Relaxed structures from a DFT study of SiF4 adsorbed on Ru/Si-terminated CsCl-type RuSi(110)

They can include metastable forms and reference structures, such as a clean host or a free molecule. Learned potentials proposed many of the starting structures, and made any amorphous part.

A slab (F4Ru32Si33), relaxed in rev-vdW-DF2 with the first 32 atoms held:
69
Lattice="10.1525 0 0 -3.3842 9.5719 0 0 0 25" pbc="T T F"
Ru 0.846 1.196 6
Si 3.384 1.196 6
Ru 5.922 1.196 6
Si 8.46 1.196 6
Si 0 3.59 6
Ru 2.538 3.59 6
Si 5.076 3.59 6
Ru 7.614 3.59 6
Ru -0.846 5.982 6
Si 1.692 5.982 6
Ru 4.23 5.982 6
Si 6.768 5.982 6
Si -1.692 8.375 6
Ru 0.846 8.375 6
Si 3.384 8.375 6
Ru 5.922 8.375 6
Si 0 0 8.072
Ru 2.538 0 8.072
Si 5.076 0 8.072
Ru 7.614 0 8.072
Ru -0.846 2.393 8.072
Si 1.692 2.393 8.072
Ru 4.23 2.393 8.072
Si 6.768 2.393 8.072
Si -1.692 4.786 8.072
Ru 0.846 4.786 8.072
Si 3.384 4.786 8.072
Ru 5.922 4.786 8.072
Ru -2.538 7.179 8.072
Si 0 7.179 8.072
Ru 2.538 7.179 8.072
Si 5.076 7.179 8.072
Ru 0.846 1.197 10.091
Ru 5.922 1.196 10.09
Ru 2.538 3.59 10.091
Ru 7.615 3.589 10.091
Ru -0.846 5.982 10.091
Ru 4.23 5.982 10.091
Ru 0.846 8.375 10.09
Ru 5.923 8.376 10.091
Si 3.385 1.196 10.183
Si 8.46 1.196 10.183
Si 0 3.59 10.183
Si 5.076 3.59 10.183
Si 1.692 5.983 10.182
Si 6.768 5.983 10.184
Si -1.692 8.375 10.183
Si 3.384 8.375 10.183
Ru 2.538 0 12.126
Ru 7.614 -0.001 12.126
Ru -0.846 2.393 12.127
Ru 4.231 2.393 12.126
Ru 0.847 4.786 12.126
Ru 5.922 4.785 12.127
Ru -2.538 7.179 12.127
Ru 2.538 7.179 12.126
Si 0 -0.001 12.274
Si 5.076 0 12.274
Si 1.694 2.392 12.263
Si 6.767 2.391 12.272
Si -1.694 4.787 12.266
Si 3.385 4.786 12.275
Si 0.001 7.181 12.272
Si 5.077 7.178 12.272
F 9.172 2.674 15.575
F 0.424 4.837 15.591
F 1.588 2.543 15.736
Si 0.312 3.368 16.15
F 0.215 3.42 17.72

A slab (F4Ru32Si33), relaxed in rev-vdW-DF2 with the first 32 atoms held:
69
Lattice="10.1525 0 0 -3.3842 9.5719 0 0 0 25" pbc="T T F"
Ru 0.846 1.196 6
Si 3.384 1.196 6
Ru 5.922 1.196 6
Si 8.46 1.196 6
Si 0 3.59 6
Ru 2.538 3.59 6
Si 5.076 3.59 6
Ru 7.614 3.59 6
Ru -0.846 5.982 6
Si 1.692 5.982 6
Ru 4.23 5.982 6
Si 6.768 5.982 6
Si -1.692 8.375 6
Ru 0.846 8.375 6
Si 3.384 8.375 6
Ru 5.922 8.375 6
Si 0 0 8.072
Ru 2.538 0 8.072
Si 5.076 0 8.072
Ru 7.614 0 8.072
Ru -0.846 2.393 8.072
Si 1.692 2.393 8.072
Ru 4.23 2.393 8.072
Si 6.768 2.393 8.072
Si -1.692 4.786 8.072
Ru 0.846 4.786 8.072
Si 3.384 4.786 8.072
Ru 5.922 4.786 8.072
Ru -2.538 7.179 8.072
Si 0 7.179 8.072
Ru 2.538 7.179 8.072
Si 5.076 7.179 8.072
Ru 0.846 1.196 10.091
Ru 5.922 1.196 10.09
Ru 2.537 3.59 10.091
Ru 7.614 3.589 10.09
Ru -0.846 5.982 10.091
Ru 4.23 5.982 10.091
Ru 0.846 8.375 10.09
Ru 5.922 8.375 10.091
Si 3.384 1.197 10.184
Si 8.46 1.196 10.183
Si 0 3.589 10.183
Si 5.077 3.589 10.183
Si 1.692 5.982 10.183
Si 6.768 5.983 10.183
Si -1.693 8.376 10.184
Si 3.385 8.376 10.182
Ru 2.539 0.001 12.127
Ru 7.614 0 12.126
Ru -0.846 2.393 12.126
Ru 4.229 2.393 12.126
Ru 0.846 4.786 12.127
Ru 5.923 4.786 12.126
Ru -2.539 7.178 12.127
Ru 2.539 7.179 12.126
Si 0 -0.001 12.273
Si 5.077 0.002 12.273
Si 1.692 2.393 12.274
Si 6.768 2.393 12.274
Si 3.386 4.786 12.265
Si 8.459 4.784 12.272
Si -0.002 7.181 12.265
Si 5.076 7.179 12.276
F 0.71 5.036 15.559
F 1.918 7.313 15.601
F 3.277 5.13 15.748
Si 1.93 5.837 16.152
F 1.812 5.87 17.721

A slab (F4Ru32Si33), relaxed in rev-vdW-DF2 with the first 32 atoms held:
69
Lattice="10.1525 0 0 -3.3842 9.5719 0 0 0 25" pbc="T T F"
Ru 0.846 1.196 6
Si 3.384 1.196 6
Ru 5.922 1.196 6
Si 8.46 1.196 6
Si 0 3.59 6
Ru 2.538 3.59 6
Si 5.076 3.59 6
Ru 7.614 3.59 6
Ru -0.846 5.982 6
Si 1.692 5.982 6
Ru 4.23 5.982 6
Si 6.768 5.982 6
Si -1.692 8.375 6
Ru 0.846 8.375 6
Si 3.384 8.375 6
Ru 5.922 8.375 6
Si 0 0 8.072
Ru 2.538 0 8.072
Si 5.076 0 8.072
Ru 7.614 0 8.072
Ru -0.846 2.393 8.072
Si 1.692 2.393 8.072
Ru 4.23 2.393 8.072
Si 6.768 2.393 8.072
Si -1.692 4.786 8.072
Ru 0.846 4.786 8.072
Si 3.384 4.786 8.072
Ru 5.922 4.786 8.072
Ru -2.538 7.179 8.072
Si 0 7.179 8.072
Ru 2.538 7.179 8.072
Si 5.076 7.179 8.072
Ru 0.846 1.196 10.091
Ru 5.922 1.196 10.091
Ru 2.538 3.589 10.09
Ru 7.615 3.589 10.091
Ru -0.847 5.983 10.091
Ru 4.23 5.982 10.09
Ru 0.846 8.375 10.09
Ru 5.923 8.375 10.091
Si 3.385 1.197 10.182
Si 8.46 1.197 10.184
Si 0 3.59 10.183
Si 5.076 3.589 10.183
Si 1.693 5.982 10.183
Si 6.768 5.982 10.183
Si -1.693 8.376 10.183
Si 3.384 8.376 10.183
Ru 2.539 0 12.126
Ru 7.614 -0.001 12.127
Ru -0.845 2.393 12.127
Ru 4.23 2.393 12.126
Ru 0.845 4.786 12.126
Ru 5.922 4.785 12.126
Ru -2.538 7.179 12.127
Ru 2.539 7.179 12.126
Si -0.001 0.001 12.266
Si 5.076 0 12.276
Si 1.693 2.395 12.273
Si 6.769 2.392 12.272
Si -1.692 4.785 12.274
Si 3.384 4.785 12.274
Si 0.002 7.179 12.264
Si 5.075 7.177 12.272
F 1.935 0.087 15.611
F 7.502 7.378 15.561
F -0.082 7.478 15.735
Si -1.429 8.18 16.152
F -1.537 8.201 17.721

A slab (F4Ru32Si33), relaxed in rev-vdW-DF2 with the first 32 atoms held:
69
Lattice="10.1525 0 0 -3.3842 9.5719 0 0 0 25" pbc="T T F"
Ru 0.846 1.196 6
Si 3.384 1.196 6
Ru 5.922 1.196 6
Si 8.46 1.196 6
Si 0 3.59 6
Ru 2.538 3.59 6
Si 5.076 3.59 6
Ru 7.614 3.59 6
Ru -0.846 5.982 6
Si 1.692 5.982 6
Ru 4.23 5.982 6
Si 6.768 5.982 6
Si -1.692 8.375 6
Ru 0.846 8.375 6
Si 3.384 8.375 6
Ru 5.922 8.375 6
Si 0 0 8.072
Ru 2.538 0 8.072
Si 5.076 0 8.072
Ru 7.614 0 8.072
Ru -0.846 2.393 8.072
Si 1.692 2.393 8.072
Ru 4.23 2.393 8.072
Si 6.768 2.393 8.072
Si -1.692 4.786 8.072
Ru 0.846 4.786 8.072
Si 3.384 4.786 8.072
Ru 5.922 4.786 8.072
Ru -2.538 7.179 8.072
Si 0 7.179 8.072
Ru 2.538 7.179 8.072
Si 5.076 7.179 8.072
Ru 0.846 1.196 10.09
Ru 5.921 1.197 10.091
Ru 2.538 3.589 10.091
Ru 7.615 3.589 10.09
Ru -0.846 5.982 10.091
Ru 4.23 5.983 10.09
Ru 0.846 8.376 10.091
Ru 5.922 8.376 10.09
Si 3.384 1.196 10.183
Si 8.461 1.196 10.183
Si 0 3.59 10.183
Si 5.076 3.59 10.183
Si 1.692 5.983 10.184
Si 6.769 5.983 10.182
Si -1.692 8.375 10.183
Si 3.384 8.376 10.183
Ru 2.538 -0.001 12.126
Ru 7.614 0 12.126
Ru -0.845 2.393 12.126
Ru 4.231 2.393 12.127
Ru 0.846 4.785 12.127
Ru 5.923 4.786 12.125
Ru -2.538 7.179 12.126
Ru 2.539 7.179 12.127
Si 0 -0.001 12.274
Si 5.076 -0.001 12.273
Si 1.691 2.391 12.272
Si 6.771 2.394 12.264
Si -1.692 4.786 12.276
Si 3.383 4.787 12.266
Si 0 7.178 12.272
Si 5.077 7.181 12.273
F 4.174 2.577 15.56
F 5.254 4.917 15.616
F 6.734 2.811 15.735
Si 5.352 3.439 16.153
F 5.242 3.453 17.723

A slab (F4Ru32Si33), relaxed in rev-vdW-DF2 with the first 32 atoms held:
69
Lattice="10.1525 0 0 -3.3842 9.5719 0 0 0 25" pbc="T T F"
Ru 0.846 1.196 6
Si 3.384 1.196 6
Ru 5.922 1.196 6
Si 8.46 1.196 6
Si 0 3.59 6
Ru 2.538 3.59 6
Si 5.076 3.59 6
Ru 7.614 3.59 6
Ru -0.846 5.982 6
Si 1.692 5.982 6
Ru 4.23 5.982 6
Si 6.768 5.982 6
Si -1.692 8.375 6
Ru 0.846 8.375 6
Si 3.384 8.375 6
Ru 5.922 8.375 6
Si 0 0 8.072
Ru 2.538 0 8.072
Si 5.076 0 8.072
Ru 7.614 0 8.072
Ru -0.846 2.393 8.072
Si 1.692 2.393 8.072
Ru 4.23 2.393 8.072
Si 6.768 2.393 8.072
Si -1.692 4.786 8.072
Ru 0.846 4.786 8.072
Si 3.384 4.786 8.072
Ru 5.922 4.786 8.072
Ru -2.538 7.179 8.072
Si 0 7.179 8.072
Ru 2.538 7.179 8.072
Si 5.076 7.179 8.072
Ru 0.846 1.197 10.091
Ru 5.923 1.197 10.091
Ru 2.538 3.59 10.09
Ru 7.614 3.59 10.091
Ru -0.846 5.982 10.09
Ru 4.231 5.982 10.091
Ru 0.846 8.375 10.091
Ru 5.922 8.376 10.09
Si 3.384 1.197 10.183
Si 8.46 1.197 10.184
Si 0.001 3.589 10.183
Si 5.076 3.589 10.183
Si 1.692 5.983 10.183
Si 6.768 5.983 10.183
Si -1.692 8.376 10.182
Si 3.384 8.376 10.184
Ru 2.538 0 12.126
Ru 7.615 0.001 12.127
Ru -0.847 2.393 12.126
Ru 4.23 2.393 12.126
Ru 0.847 4.787 12.126
Ru 5.923 4.786 12.127
Ru -2.537 7.179 12.125
Ru 2.538 7.178 12.127
Si 0.001 0.003 12.273
Si 5.077 -0.001 12.272
Si 1.692 2.393 12.274
Si 6.769 2.393 12.274
Si -1.69 4.787 12.264
Si 3.383 4.785 12.272
Si 0 7.179 12.276
Si 5.075 7.181 12.265
F 5.852 5.049 15.574
F 7.001 7.356 15.601
F -1.734 5.209 15.737
Si 7.057 5.882 16.153
F 6.954 5.915 17.723
